Relaxed surfaces of Cu2HgGeTeS3 (Cm)

Miller indices refer to the conventional cell with roughly a = 8.1 Å, b = 8.1 Å, c = 6.7 Å, beta = 125.6°. A slab's termination, or an adsorbate's site, needn't be the most stable one. Unless it was free, the lattice is the bulk crystal's, which may come from another functional.

A (010) slab (6 Cu, 3 Ge, 3 Hg, 9 S and 3 Te atoms), relaxed in r2SCAN:
24
Lattice="6.6858 0 0 -1.9925 6.5459 0 0 0 25.8713" pbc="T T F"
S 4.568 4.185 7.046
Cu 2.626 3.863 7.818
Te 5.937 0.846 8.573
Ge 5.468 3.397 8.861
S 0.947 4.126 9.076
Hg 3.54 0.073 9.436
Cu 2.274 3.214 10.695
S 4.385 4.132 10.741
Cu 4.488 6.481 10.965
S 1.946 0.959 11.16
Ge 3.169 0.19 12.936
S 5.414 0.644 12.936
Hg 5.477 3.249 12.936
Te 1.379 4.172 12.936
S 1.946 0.959 14.711
Cu 4.488 6.481 14.906
S 4.385 4.132 15.13
Cu 2.274 3.214 15.176
Hg 3.54 0.073 16.436
S 0.947 4.126 16.795
Ge 5.468 3.397 17.01
Te 5.937 0.846 17.298
Cu 2.626 3.863 18.053
S 4.568 4.185 18.826
